Relaxed structures: P63mc AlN(11-20) on Fm-3m HfO2(110)

2 cells of AlN(11-20) on 3 of HfO2(110), with [0001] along [001]; the film is strained by +1.3% and −0.5% in the plane and +0.0% along its normal. The learned potential PET-MAD placed the film on the substrate, for up to three pairs of terminations. DFT then relaxed up to 6 Å on each side of the interface, with the rest of the substrate held and the rest of the film rigid, and the same atoms of each slab alone.

The interface (48 Al, 33 Hf, 48 N and 66 O atoms), relaxed in r2SCAN+rVV10:
195
Lattice="0 5.0379 0 -10.6871 0 0 0 0 50.4" pbc="T T F"
O -8.905 1.212 6.673
O -5.343 1.212 6.673
O -1.781 1.212 6.673
O -8.905 3.824 6.671
O -5.343 3.824 6.671
O -1.781 3.824 6.671
Hf -7.124 5.034 6.928
Hf -3.561 5.034 6.928
Hf 0.001 5.034 6.928
Hf -8.904 2.517 8.326
Hf -5.342 2.517 8.326
Hf -1.779 2.517 8.326
O -10.686 1.262 8.498
O -7.124 1.262 8.498
O -3.561 1.262 8.498
O -10.685 3.763 8.497
O -7.123 3.763 8.497
O -3.56 3.763 8.497
Hf -7.126 0 10.35
Hf -3.563 0 10.35
Hf -0.001 0 10.35
O -8.905 1.262 10.278
O -5.343 1.262 10.278
O -1.78 1.262 10.278
O -8.905 3.783 10.278
O -5.343 3.783 10.278
O -1.781 3.783 10.278
O -7.125 1.26 12.063
O -3.562 1.26 12.063
O 0 1.26 12.063
Hf -8.906 2.519 12.063
Hf -5.343 2.519 12.063
Hf -1.781 2.519 12.063
O -7.125 3.779 12.063
O -3.562 3.779 12.063
O 0 3.779 12.063
Hf -7.125 0 13.845
Hf -3.562 0 13.845
Hf 0 0 13.845
O -8.906 1.26 13.845
O -5.343 1.26 13.845
O -1.781 1.26 13.845
O -8.906 3.779 13.845
O -5.343 3.779 13.845
O -1.781 3.779 13.845
O -7.125 1.26 15.626
O -3.562 1.26 15.626
O 0 1.26 15.626
Hf -8.906 2.519 15.626
Hf -5.343 2.519 15.626
Hf -1.781 2.519 15.626
O -7.125 3.779 15.626
O -3.562 3.779 15.626
O 0 3.779 15.626
Hf -7.125 0 17.407
Hf -3.562 0 17.407
Hf 0 0 17.407
O -8.906 1.26 17.407
O -5.343 1.26 17.407
O -1.781 1.26 17.407
O -8.906 3.779 17.407
O -5.343 3.779 17.407
O -1.781 3.779 17.407
O -7.125 1.26 19.188
O -3.562 1.26 19.188
O 0 1.26 19.188
Hf -8.906 2.519 19.188
Hf -5.343 2.519 19.188
Hf -1.781 2.519 19.188
O -7.125 3.779 19.188
O -3.562 3.779 19.188
O 0 3.779 19.188
Hf -3.553 5.019 20.89
O -1.628 1.063 21.017
O -8.982 1.259 20.969
O -5.365 1.307 21.006
O -8.736 3.765 21.04
O -5.27 3.815 20.987
Hf -10.565 5.029 20.987
Hf -7.084 0.012 21.052
O -2.229 3.45 21.076
O -0.15 3.513 22.3
O -3.46 0.937 22.67
O -7.303 1.279 22.768
Hf -1.818 2.302 22.795
Hf -5.341 2.364 22.787
Hf -8.949 2.707 22.836
O -6.862 3.775 22.875
O -10.654 1.235 23.113
O -3.557 3.41 23.302
O -8.981 4.29 24.013
O -5.321 1.092 24.287
Hf -7.133 0.002 24.578
Hf -3.763 4.864 24.633
O -2.305 1.283 24.863
Hf -10.468 0.532 24.959
O -0.616 3.809 24.992
O -8.612 1.482 25.203
O -5.501 3.855 25.196
N -2.741 4.221 26.607
Al -2.352 1.01 26.743
N -0.606 1.568 26.747
Al -0.967 3.416 26.67
N -7.855 4.288 26.664
N -6.205 1.628 26.828
Al -6.165 3.435 26.806
Al -7.909 1.121 26.907
Al -5.234 1.017 28.227
N -3.405 1.657 28.169
Al -8.808 3.605 28.166
Al -3.499 3.567 28.197
N -10.635 4.146 28.155
Al -10.553 1.015 28.324
N -5.248 4.156 28.276
N -8.833 1.705 28.352
Al -2.572 1.036 29.78
Al -7.88 1.052 29.837
N -6.097 1.647 29.824
N -0.794 1.643 29.818
Al -0.791 3.549 29.773
Al -6.136 3.553 29.81
N -7.931 4.181 29.776
N -2.575 4.163 29.76
N -3.444 1.648 31.334
Al -8.803 3.561 31.335
Al -3.454 3.558 31.332
N -10.591 4.167 31.327
Al -10.581 1.038 31.357
Al -5.227 1.036 31.357
N -8.799 1.653 31.362
N -5.237 4.169 31.354
Al -7.909 1.038 32.895
Al -2.565 1.038 32.895
N -6.124 1.649 32.895
N -0.781 1.649 32.895
Al -6.127 3.557 32.896
Al -0.783 3.557 32.896
N -7.912 4.168 32.896
N -2.568 4.168 32.896
Al -10.58 1.038 34.446
Al -5.237 1.038 34.446
N -8.796 1.649 34.445
N -3.452 1.649 34.445
Al -8.798 3.557 34.446
Al -3.455 3.557 34.446
N -10.583 4.168 34.446
N -5.24 4.168 34.446
Al -7.909 1.038 35.996
Al -2.565 1.038 35.996
N -6.124 1.649 35.996
N -0.781 1.649 35.996
Al -6.127 3.557 35.996
Al -0.783 3.557 35.996
N -7.912 4.168 35.997
N -2.568 4.168 35.997
Al -10.58 1.038 37.546
Al -5.237 1.038 37.546
N -8.796 1.649 37.546
N -3.452 1.649 37.546
Al -8.798 3.557 37.547
Al -3.455 3.557 37.547
N -10.583 4.168 37.547
N -5.24 4.168 37.547
Al -7.907 1.038 39.091
Al -2.563 1.038 39.091
N -6.126 1.65 39.092
N -0.782 1.65 39.092
Al -6.13 3.557 39.091
Al -0.786 3.557 39.091
N -7.911 4.169 39.094
N -2.567 4.169 39.094
Al -10.577 1.038 40.623
Al -5.233 1.038 40.623
N -8.788 1.645 40.643
N -3.445 1.645 40.643
Al -8.805 3.557 40.624
Al -3.461 3.557 40.624
N -10.593 4.165 40.643
N -5.249 4.165 40.643
Al -7.897 1.048 42.235
Al -2.553 1.048 42.235
N -6.126 1.659 42.197
N -0.783 1.659 42.197
Al -6.141 3.566 42.234
Al -0.797 3.566 42.234
N -7.912 4.178 42.198
N -2.568 4.178 42.198
Al -10.419 0.941 43.541
Al -5.075 0.941 43.541
Al -8.965 3.459 43.541
Al -3.622 3.459 43.541
N -8.805 1.696 43.709
N -3.461 1.696 43.709
N -10.58 4.214 43.709
N -5.236 4.214 43.709

The strained slab of P63mc AlN(11-20) alone (48 Al and 48 N atoms), relaxed in r2SCAN+rVV10:
96
Lattice="0 5.0379 0 -10.6871 0 0 0 0 30.24" pbc="T T F"
N -6.106 1.686 6.615
N -0.762 1.686 6.615
N -7.883 4.205 6.615
N -2.539 4.205 6.615
Al -7.725 0.936 6.783
Al -2.381 0.936 6.784
Al -6.263 3.455 6.784
Al -0.92 3.455 6.783
Al -10.544 1.044 8.097
Al -5.201 1.044 8.097
N -8.772 1.655 8.137
N -3.429 1.655 8.137
Al -8.787 3.563 8.097
Al -3.443 3.563 8.097
N -10.559 4.174 8.137
N -5.216 4.174 8.137
Al -7.88 1.033 9.707
Al -2.537 1.033 9.707
N -6.092 1.641 9.691
N -0.748 1.641 9.691
Al -6.107 3.552 9.707
Al -0.764 3.552 9.707
N -7.896 4.16 9.692
N -2.552 4.16 9.692
Al -10.556 1.033 11.242
Al -5.212 1.034 11.242
N -8.772 1.645 11.246
N -3.428 1.645 11.246
Al -8.775 3.553 11.242
Al -3.431 3.553 11.242
N -10.559 4.163 11.246
N -5.215 4.163 11.247
Al -7.884 1.033 12.795
Al -2.541 1.033 12.795
N -6.1 1.643 12.794
N -0.756 1.643 12.794
Al -6.102 3.552 12.795
Al -0.758 3.552 12.795
N -7.887 4.162 12.796
N -2.543 4.162 12.796
Al -10.556 1.033 14.345
Al -5.212 1.033 14.345
N -8.771 1.643 14.345
N -3.428 1.643 14.345
Al -8.774 3.552 14.346
Al -3.43 3.552 14.346
N -10.559 4.162 14.346
N -5.215 4.162 14.346
Al -7.884 1.033 15.895
Al -2.541 1.033 15.895
N -6.1 1.643 15.895
N -0.756 1.643 15.895
Al -6.102 3.552 15.896
Al -0.758 3.552 15.896
N -7.887 4.162 15.896
N -2.543 4.162 15.896
Al -10.556 1.033 17.445
Al -5.212 1.033 17.445
N -8.771 1.643 17.445
N -3.428 1.643 17.445
Al -8.774 3.552 17.446
Al -3.43 3.552 17.446
N -10.559 4.162 17.446
N -5.215 4.162 17.446
Al -7.882 1.032 18.99
Al -2.539 1.032 18.99
N -6.101 1.645 18.991
N -0.758 1.645 18.991
Al -6.105 3.551 18.991
Al -0.762 3.551 18.991
N -7.887 4.164 18.993
N -2.543 4.164 18.993
Al -10.552 1.032 20.522
Al -5.209 1.032 20.522
N -8.764 1.64 20.542
N -3.42 1.64 20.542
Al -8.78 3.551 20.523
Al -3.437 3.551 20.523
N -10.568 4.159 20.543
N -5.225 4.159 20.543
Al -7.872 1.042 22.134
Al -2.529 1.042 22.134
N -6.102 1.653 22.096
N -0.758 1.653 22.096
Al -6.117 3.561 22.134
Al -0.773 3.561 22.134
N -7.887 4.173 22.098
N -2.544 4.173 22.098
Al -10.395 0.935 23.441
Al -5.051 0.935 23.441
Al -8.941 3.454 23.44
Al -3.597 3.454 23.44
N -8.78 1.69 23.608
N -3.437 1.69 23.608
N -10.555 4.208 23.609
N -5.212 4.208 23.609
